Relaxed structures: Ca3Ir on amorphous ZrO2

The learned potential PET-MAD made the oxide and the electrode by melting and quenching. DFT then relaxed the atoms toward forces of 0.1 eV/Å.

A periodic stack of oxide and electrode (Ca26Ir8O84Zr42), relaxed in r2SCAN:
160
Lattice="10.5 0 0 0 10.5 0 0 0 24.8054" pbc="T T T"
Zr 3.195 9.642 0.044
Zr 3.333 2.672 0.121
Zr 9.919 9.63 0.091
Zr 1.125 6.047 0.349
Zr 6.522 1.404 0.53
O 8.324 8.427 0.54
Zr 10.025 2.581 0.778
O 4.736 8.45 0.77
O 5.193 3.28 1.052
O 0.342 7.902 1.074
O 3.062 0.843 1.22
O 0.129 0.627 1.313
O 7.961 2.949 1.256
O 0.364 4.367 1.397
Zr 6.722 4.612 1.537
O 4.966 6.01 1.49
O 7.272 10.312 1.979
O 2.683 3.162 2.125
O 2.548 9.043 2.075
O 2.171 6.247 2.203
O 5.478 1.304 2.416
O 7.84 6.173 2.356
Zr 3.957 7.526 2.51
Zr 7.462 8.357 2.54
Zr 1.712 0.827 2.749
Zr 4.463 2.922 3.147
Zr 0.948 7.912 3.066
O 0.318 2.446 3.19
Zr 1.361 4.349 3.297
O 9.424 8.225 3.426
O 5.992 4.274 3.488
O 5.603 8.026 3.534
Zr 6.75 0.549 3.832
O 0.27 6.038 3.91
O 0.804 9.929 3.854
O 3.126 1.41 4.181
Zr 8.711 6.173 4.167
O 8.646 0.919 4.303
O 8.587 4.111 4.323
O 3.224 4.373 4.314
O 2.772 7.692 4.296
O 5.583 2.181 4.916
Zr 9.685 2.553 5.112
Zr 9.6 9.616 5.136
O 0.917 3.676 5.427
O 5.693 10.132 5.428
Zr 6.668 3.992 5.493
Zr 6.504 8.168 5.461
O 7.243 6.065 5.793
Zr 4.138 0.847 5.861
O 0.538 8.375 6.052
Zr 2.837 4.092 6.236
Zr 2.552 7.886 6.211
O 10.112 0.857 6.372
O 8.03 2.81 6.431
O 8.119 9.021 6.524
O 4.937 4.232 6.625
O 4.669 7.726 6.6
O 3.021 9.873 6.772
O 2.46 5.934 7.04
O 3.015 2.207 7.066
Ca 8.049 0.888 7.586
Ca 1.35 0.615 7.74
Ca 5.041 5.998 7.989
Ca 8.603 7.577 8.275
Ca 4.769 9.185 8.46
Ca 4.384 2.453 9.016
Ca 1.643 5.898 9.17
Ir 6.439 7.46 10.174
Ir 3.989 7.095 10.493
Ir 3.683 4.63 10.702
Ca 6.907 4.734 10.844
Ca 7.552 9.788 10.995
Ca 0.463 9.276 11.084
Ca 1.503 2.735 11.273
Ca 3.666 9.595 11.96
Ca 8.443 2.074 12.746
Ca 2.056 6.121 12.671
Ca 8.799 6.842 12.957
Ca 4.679 3.092 13.092
Ca 5.317 6.659 13.104
Ir 9.412 9.574 13.638
Ir 7.164 4.429 13.808
Ir 1.147 8.543 13.783
Ca 6.463 9.854 14.252
Ir 3.531 8.505 14.534
Ca 1.517 0.555 14.861
Ir 8.945 0.92 15.242
Ca 9.642 3.905 15.164
Ca 1.857 6.886 16.164
Ca 6.112 5.601 16.288
Ca 6.581 2.08 16.582
Ca 8.894 8.815 16.608
Ca 4.827 8.973 17.183
O 0.322 8.017 17.546
Ca 9.949 1.399 17.915
O 6.431 3.946 17.881
O 5.345 0.615 18.071
O 6.939 8.75 18.21
O 1.761 5.619 18.349
O 4.9 6.234 18.355
O 1.61 0.772 18.592
O 8.426 6.024 18.618
O 7.815 1.918 18.724
O 3.384 2.871 18.711
O 10.193 3.527 18.678
O 3.195 9.087 18.822
Zr 10.432 6.473 18.927
Zr 1.032 9.251 19.059
Zr 3.562 0.799 19.213
Zr 8.158 3.894 19.226
O 9.399 10.084 19.169
Zr 7.027 0.122 19.315
Zr 4.929 4.183 19.253
Zr 1.564 3.822 19.504
Zr 3.277 7.03 19.61
Zr 6.831 7.195 19.582
O 6.591 5.188 20.229
O 3.26 4.88 20.287
O 0.175 5.31 20.526
O 5.09 7.769 20.464
O 5.311 0.147 20.637
O 5.533 3.079 20.87
O 7.504 8.569 20.917
O 3.045 1.315 21.065
O 1.113 9.577 21.145
O 7.839 0.552 21.167
O 8.449 3.467 21.238
Zr 9.392 9.553 21.2
O 2.826 6.921 21.524
O 1.325 3.39 21.612
Zr 5.555 9.065 22.079
O 10.166 0.843 22.16
O 8.168 5.873 22.161
Zr 6.517 4.527 22.256
Zr 4.916 1.608 22.354
Zr 9.905 4.815 22.399
Zr 2.809 4.902 22.378
Zr 1.599 1.37 22.545
Zr 1.611 8.115 22.523
O 4.81 5.534 22.596
Zr 8.407 1.783 22.655
O 3.691 8.985 22.783
O 3.731 3.17 22.921
O 1.075 5.969 22.968
O 9.671 8.449 23.008
O 6.599 2.703 23.304
O 6.039 0.144 23.438
O 6.208 7.703 23.419
O 3.313 0.864 23.588
O 9.487 3.257 23.641
Zr 8.129 7.033 23.914
O 1.28 9.793 23.91
O 1.277 2.382 24.33
O 9.637 5.815 24.343
O 6.742 5.424 24.413
Zr 4.676 6.622 24.407
O 2.616 7.484 24.411
O 8.597 0.829 24.481
O 2.926 4.957 24.507

A periodic stack of oxide and electrode (Ca26Ir8O84Zr42), relaxed in r2SCAN:
160
Lattice="10.5 0 0 0 10.5 0 0 0 25.451" pbc="T T T"
O 7.911 9.553 0.033
O 2.824 1.303 0.225
Zr 9.176 2.987 0.447
O 0.165 4.507 0.92
O 0.323 2.004 1.239
O 0.056 7.081 1.241
O 8.163 1.417 1.299
O 5.664 1.401 1.359
O 7.952 4.346 1.407
O 2.877 6.413 1.365
Zr 9.009 8.503 1.377
O 3.099 3.568 1.457
O 5.637 5.317 1.738
O 0.421 9.551 1.763
Zr 2.078 8.294 1.898
Zr 3.769 1.663 2.167
O 3.492 9.962 2.192
O 7.91 7.211 2.546
Zr 10.47 0.72 2.808
Zr 3.787 4.962 2.763
Zr 0.295 5.659 2.792
O 8.688 9.844 2.935
Zr 7.088 1.142 2.984
Zr 7.184 5.099 3.198
O 6.268 9.742 3.248
O 1.955 1.395 3.306
O 6.781 3.105 3.645
O 9.007 1.784 3.829
O 9.202 4.935 3.825
O 2.971 7.998 3.757
O 2.015 5.171 3.907
O 4.837 1.211 4.022
Zr 4.375 9.53 4.015
O 5.266 5.103 4.216
Zr 7.495 8.389 4.241
O 9.785 7.841 4.664
O 0.333 0.249 4.934
Zr 5.21 3.064 5.045
Zr 1.585 7.068 5.01
O 5.486 8.128 5.046
O 7.366 6.346 5.09
Zr 2.178 1.241 5.278
Zr 9.421 5.873 5.724
O 3.347 10.153 5.693
Zr 9.27 2.057 5.825
O 7.932 9.506 5.821
O 0.954 2.771 6.02
Zr 5.412 6.264 6.049
Zr 2.513 4.284 6.121
O 3.37 6.271 6.133
O 7.272 1.948 6.228
Zr 9.966 9.204 6.168
O 3.574 2.444 6.358
O 0.829 5.623 6.582
O 9.082 3.95 6.66
O 1.313 8.457 6.682
O 5.579 4.318 6.752
O 9.265 7.44 7.215
O 9.584 0.6 7.27
Ca 3.48 8.653 7.449
Ca 7.228 0.146 7.583
O 5.456 7.097 7.868
Ca 7.285 3.53 7.998
Ca 0.26 3.935 8.28
Ca 0.605 7.205 8.484
Ca 7.579 7.259 8.643
Ca 4.032 2.047 8.663
Ca 4.054 5.946 9.352
Ca 10.114 0.559 9.521
Ir 7.104 1.309 10.259
Ir 2.617 8.149 10.435
Ir 7.947 9.471 10.515
Ir 8.817 3.011 10.558
Ir 9.489 5.326 10.597
Ir 1.297 6.093 11.004
Ca 5.372 9.083 11.09
Ir 4.914 1.974 11.328
Ca 2.218 3.513 11.395
Ir 7.984 7.133 11.353
Ca 6.557 4.369 11.638
Ca 2.73 0.144 11.747
Ca 10.413 8.335 12.16
Ca 7.899 0.94 12.906
Ca 3.165 6.716 13.088
Ca 9.946 4.675 13.281
Ca 4.618 2.522 14.04
Ca 7.18 7.267 14.021
Ca 0.929 0.783 14.879
Ca 4.539 9.738 15.871
Ca 1.022 7.727 16.181
Ca 2.035 3.954 16.436
Ca 8.456 9.716 16.532
Ca 7.329 2.853 17.062
O 4.524 8.733 17.836
O 3.52 4.252 18.143
O 1.548 7.257 18.346
Ca 0.48 1.485 18.461
O 0.902 4.15 18.461
O 8.213 8.855 18.592
O 5.819 2.816 18.744
O 8.516 3.382 18.964
Zr 6.233 9.105 19.033
Zr 10.242 8.54 19.205
Zr 2.99 8.781 19.16
Zr 2.478 5.59 19.251
Zr 3.865 2.701 19.415
O 9.424 6.47 19.523
Zr 10.013 4.541 19.813
O 2.271 1.396 19.901
O 10.086 0.095 20.016
O 3.68 7.001 20.126
O 6.329 7.308 20.136
O 4.426 9.846 20.18
Zr 6.93 3.239 20.371
O 6.88 10.4 20.476
O 3.054 4.047 20.759
O 1.128 5.837 20.775
O 1.47 8.93 20.805
Zr 7.996 6.744 21.03
O 5.12 2.071 21.182
O 5.756 4.624 21.315
O 8.378 4.681 21.29
Zr 1.444 0.408 21.449
O 0.286 3.351 21.429
O 9.193 8.377 21.424
Zr 8.694 0.016 21.601
O 8.076 2.048 21.588
Zr 4.88 6.661 21.772
Zr 5.322 0.002 21.901
Zr 0.66 7.538 22.269
Zr 1.799 4.61 22.441
O 10.342 0.549 22.608
O 3.023 0.035 22.67
O 6.918 6.795 22.732
O 5.024 8.526 22.663
Zr 9.183 3.33 22.818
O 2.499 7.114 22.824
Zr 4.721 3.314 22.883
O 10.418 5.606 22.869
O 3.978 5.285 23.047
O 7.169 10.063 23.041
O 2.757 2.992 23.421
O 5.155 1.251 23.704
O 0.011 7.858 24.075
O 0.137 3.01 24.185
Zr 6.681 8.293 24.216
O 8.183 2.066 24.264
O 5.87 3.833 24.397
O 8.581 4.594 24.412
O 1.817 5.163 24.571
Zr 3.58 10.312 24.623
Zr 3.278 6.638 24.754
Zr 10.084 6.014 24.89
O 5.327 6.811 24.927
Zr 6.824 0.805 25.112
O 5.404 9.641 25.132
O 2.735 8.557 25.243
O 8.101 6.983 25.277
Zr 1.753 3.108 25.408
Zr 6.725 5.283 25.424

A periodic stack of oxide and electrode (Ca26Ir8O84Zr42), relaxed in r2SCAN:
160
Lattice="10.5 0 0 0 10.5 0 0 0 25.2393" pbc="T T T"
Zr 4.21 4.393 0.087
O 3.106 2.504 0.152
Zr 7.344 9.632 0.318
O 6.018 5.491 0.397
O 2.299 8.469 0.351
O 9.35 3.655 0.479
O 0.902 1.226 0.833
O 3.171 5.923 0.868
O 8.648 0.66 1.077
O 6.109 0.792 1.111
O 3.559 0.191 1.52
Zr 6.544 7.027 1.623
O 5.609 8.791 1.621
O 0.726 6.488 1.742
O 0.203 9.2 1.71
O 7.165 3.26 1.847
O 1.38 3.734 1.791
O 8.459 5.968 1.816
O 8.1 8.593 2.057
Zr 2.607 2.145 2.205
Zr 2.276 9.103 2.193
O 4.096 3.881 2.324
Zr 10.061 0.533 2.434
Zr 8.936 4.076 2.579
Zr 2.312 5.419 2.646
Zr 9.726 7.605 2.697
Zr 5.332 10.398 2.928
O 3.062 7.394 2.956
O 1.597 0.515 3.216
O 9.731 2.308 3.415
O 5.891 6.348 3.399
Zr 5.887 3.194 3.455
O 4.23 1.61 3.605
O 6.728 1.272 3.755
O 3.684 9.587 4.044
O 10.327 4.866 4.054
O 7.615 4.156 4.203
O 0.89 8.188 4.166
O 9.448 10.034 4.175
O 2.128 2.814 4.357
O 8.616 7.183 4.416
O 6.411 9.277 4.52
O 2.787 5.578 4.729
Zr 6.516 7.25 4.968
Zr 3.035 7.706 4.974
Zr 2.695 0.725 5.09
Zr 7.745 0.132 5.153
Zr 0.244 2.852 5.173
O 5.298 3.795 5.441
Zr 9.324 5.67 5.631
O 0.621 0.934 5.786
Zr 0.124 9.204 5.81
Zr 3.265 3.903 5.932
O 4.756 7.451 6.024
O 2.253 9.402 6.182
O 9.143 3.595 6.3
O 7.36 6.032 6.415
O 7.237 1.469 6.558
O 3.419 1.862 6.578
Zr 7.103 3.522 6.618
O 1.132 4.055 6.598
O 10.348 7.122 6.589
O 8.643 9.491 6.671
O 3.518 4.685 7.709
Ca 1.541 6.016 7.842
Ca 5.306 6.098 7.953
Ca 8.454 7.632 8.013
Ca 3.641 9.335 8.154
Ca 7.577 0.392 8.533
Ca 10.123 3.25 8.502
Ca 3.803 2.538 8.903
Ir 7.163 3.968 9.155
Ir 6.309 7.991 10.018
Ca 0.426 9.642 10.294
Ir 5.355 10.283 10.324
Ir 6.325 2.067 10.481
Ir 2.993 0.252 10.723
Ir 1.33 2.003 10.93
Ca 8.599 6.198 10.891
Ca 5.502 5.095 11.234
Ca 1.427 4.959 11.418
Ca 3.784 8.116 11.737
Ca 8.918 2.538 11.809
Ca 7.274 9.515 12.307
Ca 4.267 2.106 12.599
Ir 1.121 2.882 13.211
Ca 1.594 0.145 13.508
Ca 10.324 7.531 13.924
Ir 10.267 4.722 14.19
Ca 7.556 5.37 14.431
Ca 2.605 5.173 14.666
Ca 9.577 2.096 15.296
Ca 5.349 3.973 16.842
Ca 10.151 5.064 17.088
Ca 5.773 7.722 17.222
Ca 1.482 8.491 17.265
Ca 2.136 2.005 18.046
O 1.325 6.37 18.205
O 3.772 8.04 18.332
O 3.582 4.013 18.472
O 2.068 10.229 18.548
O 4.321 1.384 18.599
O 6.535 3.461 18.67
Zr 3.244 6.055 18.861
O 10.152 8.608 18.867
O 6.208 9.503 18.984
Zr 4.146 9.94 19.135
Ca 7.644 1.483 19.227
O 9.429 4.872 19.542
Zr 7.421 5.282 19.474
Zr 4.838 3.013 19.798
Zr 0.002 6.771 19.883
Zr 8.032 8.562 19.872
Zr 0.601 10.085 20.039
O 1.329 1.681 20.232
O 9.065 10.484 20.189
O 6.647 6.979 20.354
Zr 0.064 3.37 20.599
O 1.521 8.319 20.716
O 3.84 5.888 20.78
O 5.975 1.594 20.924
O 1.105 5.209 20.936
O 8.916 2.416 21.123
O 6.14 4.384 21.068
O 3.625 10.218 21.072
O 9.353 7.713 21.341
O 3.542 3.138 21.397
O 7.404 9.515 21.814
Zr 5.608 6.371 21.998
O 0.458 0.134 22.149
Zr 2.341 1.429 22.21
O 4.743 8.233 22.239
Zr 8.832 0.689 22.288
Zr 2.59 4.793 22.287
Zr 5.583 10.224 22.258
Zr 2.597 8.566 22.413
O 1.141 3.134 22.531
Zr 5.943 2.985 22.688
O 7.412 6.303 22.924
O 4.423 1.418 23.013
O 2.665 6.717 23.159
O 7.097 1.267 23.283
O 4.649 4.755 23.272
Zr 9.045 7.769 23.33
O 7.592 3.754 23.648
O 0.684 8.329 23.593
O 2.623 10.255 23.616
O 9.731 1.675 23.98
O 8.968 9.72 24.017
O 5.63 9.822 24.244
O 2.013 4.637 24.321
O 9.956 6.179 24.327
Zr 0.593 10.417 24.382
Zr 0.784 2.955 24.783
Zr 8.046 5.383 24.758
O 5.579 2.754 24.861
Zr 1.465 6.732 24.933
Zr 4.503 0.893 25.032
O 7.629 7.615 25.005
Zr 7.697 2.281 25.231

A periodic stack of oxide and electrode (Ca26Ir8O84Zr42), relaxed in r2SCAN:
160
Lattice="10.5 0 0 0 10.5 0 0 0 24.8574" pbc="T T T"
Zr 7.543 8.688 0.135
Zr 3.781 9.368 0.098
O 6.201 4.003 0.16
Zr 8.066 5.212 0.159
O 8.286 0.081 0.327
O 8.81 3.03 0.262
Zr 6.957 1.801 0.434
Zr 4.807 5.576 0.503
O 0.245 1.381 1.086
O 8.821 7.145 1.114
O 4.145 7.519 1.152
O 0.726 3.948 1.286
O 0.078 9.221 1.423
O 5.261 1.777 1.584
O 0.995 6.729 1.606
O 3.551 4.457 1.703
O 2.901 10.06 1.719
O 6.56 8.858 1.959
O 8.396 4.553 2.158
O 6.016 6.003 2.171
Zr 9.604 2.803 2.309
O 7.81 1.727 2.414
Zr 1.18 0.113 2.552
Zr 1.693 5.088 2.659
Zr 4.184 2.667 2.934
Zr 9.929 7.774 2.856
Zr 5.064 7.66 2.997
Zr 6.952 0 3.209
O 2.469 1.631 3.443
Zr 7.242 5.231 3.648
O 8.661 9.392 3.583
O 10.367 1.345 3.721
O 0.213 3.951 3.773
O 3.366 6.85 3.879
O 5.575 3.894 3.981
O 0.708 6.458 4.044
O 5.289 9.37 4.047
O 8.675 6.601 4.062
O 0.726 9.154 4.127
O 5.372 1.358 4.206
O 2.814 4.178 4.291
O 5.927 6.523 4.873
Zr 1.272 2.523 5.028
O 8.114 3.953 5.023
O 7.792 0.858 5.07
Zr 2.025 7.659 5.281
Zr 9.531 10.366 5.277
Zr 4.318 5.148 5.363
Zr 9.947 5.406 5.422
Zr 6.569 2.557 5.456
Zr 4.545 10.462 5.635
O 2.955 9.25 6.07
O 0.386 1.074 6.215
O 0.48 3.917 6.423
O 3.28 6.427 6.535
O 5.555 4.041 6.614
O 0.621 6.872 6.554
Zr 7.052 7.586 6.569
O 8.598 6.085 6.74
O 8.664 9.088 6.659
O 5.652 9.162 6.689
O 5.595 1.275 6.837
Ca 1.751 5.244 7.838
Ca 7.46 4.527 7.989
Ca 4.072 8.145 8.028
Ca 4.297 2.659 8.072
Ca 6.997 10.383 8.113
Ca 0.241 2.15 8.199
Ca 9.653 7.628 8.223
Ir 6.659 7.07 8.937
Ir 2.181 3.396 9.971
Ca 4.272 5.384 10.432
Ir 7.175 5.158 10.683
Ca 10.23 4.94 10.936
Ca 2.818 0.979 11.028
Ca 6.701 2.305 11.407
Ca 7.21 7.734 11.746
Ir 2.021 3.844 12.381
Ca 10.007 1.865 12.737
Ca 1.801 6.825 13.488
Ca 4.645 4.727 13.617
Ca 8.123 4.77 13.604
Ca 5.276 9.846 13.754
Ir 7.456 1.515 14.054
Ir 0.512 4.227 14.291
Ir 6.649 7.287 14.573
Ca 8.723 9.412 14.606
Ca 2.502 2.054 14.653
Ir 4.178 7.049 15.192
Ca 9.653 2.296 16.19
Ca 2.253 5.202 16.547
Ca 9.463 6.08 16.458
Ca 6.058 1.718 16.587
Ca 6.066 5.295 16.674
Ca 2.422 8.847 16.688
Ca 5.886 8.636 16.985
O 8.069 1.966 17.799
O 0.658 2.305 18.129
O 7.988 5.302 18.062
O 0.434 5.754 18.312
O 5.888 6.823 18.259
O 6.041 0.063 18.375
O 5.612 3.406 18.355
O 3.944 8.648 18.479
O 3.306 1.188 18.609
O 1.058 9.198 18.575
O 2.939 4.622 18.896
Zr 8.013 0.281 19.003
Zr 7.579 3.543 19.126
Zr 4.016 6.712 19.076
Zr 1.204 0.631 19.3
Zr 0.787 3.929 19.332
Zr 3.997 2.941 19.51
Zr 0.966 7.339 19.534
Zr 7.455 6.716 19.627
O 8.395 8.574 19.568
Zr 4.442 10.233 19.618
O 9.84 0.56 20.082
O 9.448 3.529 20.143
O 1.923 2.505 20.507
O 5.631 6.413 20.719
O 2.794 7.117 20.798
O 2.415 10.33 20.814
O 7.347 0.077 21.024
O 4.655 1.358 20.962
O 6.926 3.165 21.027
O 0.761 5.328 21.034
O 4.99 9.106 21.239
O 4.069 3.89 21.35
O 0.444 8.421 21.414
Zr 8.578 1.794 21.505
O 8.24 6.975 21.629
Zr 8.909 8.976 21.63
Zr 9.143 5.013 21.746
Zr 2.579 5.293 22.121
Zr 2.416 8.746 22.175
Zr 2.844 1.828 22.386
Zr 5.75 7.294 22.52
Zr 5.686 0.203 22.567
O 9.743 3.16 22.598
O 9.423 0.23 22.655
Zr 5.785 3.653 22.684
O 7.001 8.933 22.943
O 7.519 4.799 23.012
O 3.519 10.427 23.119
O 7.034 1.775 23.176
O 2.06 3.705 23.233
O 4.613 5.424 23.28
O 4.552 2.204 23.426
O 1.842 6.598 23.389
O 4.08 7.979 23.373
O 1.192 1.329 23.558
O 9.416 8.492 23.845
O 9.876 5.475 24.013
O 1.556 9.054 24.098
Zr 0.349 3.102 24.26
Zr 10.337 10.402 24.419
O 6.568 6.795 24.494
Zr 0.368 7.234 24.625
O 5.647 10.201 24.647

A periodic stack of oxide and electrode (Ca26Ir8O84Zr42), relaxed in r2SCAN:
160
Lattice="10.5 0 0 0 10.5 0 0 0 24.4129" pbc="T T T"
Zr 2.241 7.489 0.059
Zr 2.293 2.576 0.228
Zr 7.699 2.994 0.15
Zr 9.851 10.351 0.368
Zr 9.945 5.601 0.632
O 5.978 9.681 0.946
O 6.124 4.335 1.062
O 3.683 1.322 1.248
O 8.814 1.516 1.242
O 0.959 3.958 1.198
O 3.702 6.336 1.226
O 3.193 8.896 1.203
O 3.514 3.886 1.316
O 0.946 1.226 1.358
O 6.319 7.098 1.36
O 6.221 1.734 1.451
O 1.035 6.702 1.705
O 8.773 4.105 1.777
O 9.011 6.718 2.138
O 9.012 9.48 2.059
Zr 7.23 0.084 2.293
Zr 4.624 7.905 2.394
Zr 5.029 2.995 2.519
Zr 2.343 5.225 2.492
Zr 7.257 5.577 2.486
Zr 10.311 2.631 2.607
Zr 2.547 0.342 2.743
Zr 10.03 8.056 3.35
O 6.269 9.013 3.39
O 3.777 9.428 3.558
O 1.012 9.549 3.613
O 1.573 1.963 3.731
O 6.527 3.896 3.676
O 0.482 4.411 3.662
O 5.593 6.429 3.681
O 3.004 6.84 3.748
O 4.182 1.593 3.769
O 3.636 4.222 3.811
O 6.801 0.97 4.004
O 9.503 1.579 4.244
O 8.009 5.997 4.401
O 8.789 8.728 4.746
Zr 6.882 7.781 4.893
Zr 4.966 10.446 4.983
O 0.413 7.073 5.052
Zr 2.599 8.524 5.153
Zr 0.743 0.679 5.292
Zr 4.205 5.809 5.301
Zr 3.239 2.76 5.39
Zr 0.307 5.141 5.494
Zr 7.09 4.468 5.605
Zr 7.991 0.861 5.656
O 2.203 4.665 6.012
O 6.653 9.72 6.028
O 4.978 4.011 6.104
O 6.17 6.314 6.3
O 4.449 1.371 6.418
O 7.349 2.539 6.433
O 1.359 9.511 6.447
O 1.706 1.927 6.494
O 9.072 4.742 6.484
O 3.281 7.123 6.58
O 9.639 0.376 6.691
Ca 9.877 8.529 6.887
Ca 5.342 8.102 7.646
Ca 2.938 0.316 7.746
Ca 5.637 2.355 8.024
Ca 2.303 6.474 8.471
Ca 8.753 5.382 8.675
Ca 9.691 0.669 8.986
Ir 7.71 9.221 9.403
Ir 9.825 7.887 9.782
Ir 5.351 9.753 10.006
Ca 1.838 3.274 10.113
Ir 4.084 1.363 10.317
Ir 4.305 7.593 10.505
Ir 0.452 5.814 10.555
Ca 2.005 9.241 10.748
Ca 5.034 4.423 11.223
Ca 7.187 1.076 11.294
Ir 2.672 6.119 11.581
Ca 7.124 7.707 11.591
Ir 9.43 9.637 11.611
Ca 9.179 4.356 12.223
Ca 0.402 1.146 12.815
Ca 4.194 0.764 13.005
Ca 0.304 7.475 13.024
Ca 2.303 4.197 13.603
Ca 4.107 7.482 13.625
Ca 8.513 9.807 14.321
Ca 6.985 2.747 14.915
Ca 7.453 6.359 15.556
Ca 1.818 9.892 15.958
Ca 5.624 9.913 16.41
Ca 0.898 6.224 16.591
Ca 0.029 2.58 16.764
Ca 3.635 2.289 17.101
O 6.897 6.1 17.635
O 2.756 6.545 17.83
O 3.681 10.345 17.821
O 5.434 8.264 17.851
O 1.059 4.263 18.091
O 6.596 0.292 18.239
O 8.592 3.45 18.182
O 4.372 4.189 18.209
Zr 6.367 4.298 18.393
O 9.99 6.428 18.373
Zr 3.559 8.248 18.54
O 1.335 8.938 18.495
O 10.216 1.107 18.646
Zr 8.174 1.449 18.69
Zr 1.638 0.444 19.119
Zr 2.711 4.969 19.068
Zr 6.704 7.438 19.246
Zr 9.736 4.666 19.383
O 3.306 1.823 19.47
O 6.402 2.503 19.53
Zr 5.045 0.461 19.59
O 8.54 8.436 19.595
Zr 0.079 7.776 19.741
O 4.706 7.064 19.998
O 7.202 5.555 20.056
O 1.746 6.543 20.326
O 3.493 9.549 20.283
O 6.129 9.344 20.459
O 0.583 3.872 20.657
O 8.229 0.94 20.87
O 8.569 3.653 20.969
O 3.161 4.334 20.986
O 1.346 1.226 21.075
O 9.811 6.101 21.072
O 10.327 9.133 21.334
Zr 8.239 9.426 21.423
O 4.97 1.402 21.469
Zr 3.102 2.385 21.531
Zr 6.874 2.476 21.643
Zr 4.589 8.238 21.691
O 7.332 7.589 21.876
Zr 1.388 5.342 22
Zr 10.039 2.592 22.059
Zr 8.06 5.589 22.081
Zr 1.446 10.045 22.399
O 2.747 8.415 22.612
O 6.597 4.209 22.822
O 1.462 3.267 22.887
O 5.476 9.465 23
O 10.386 0.874 23.135
O 2.895 0.838 23.209
O 5.277 6.824 23.197
O 2.906 5.726 23.324
O 4.07 3.09 23.409
O 6.656 1.528 23.462
O 9.389 4.101 23.5
O 0.542 6.43 23.538
O 8.367 9.438 23.571
Zr 4.697 4.994 24.023
O 8.217 6.387 24.009
Zr 6.821 8.034 24.045
Zr 4.987 0.631 24.098
O 0.849 9.155 24.235
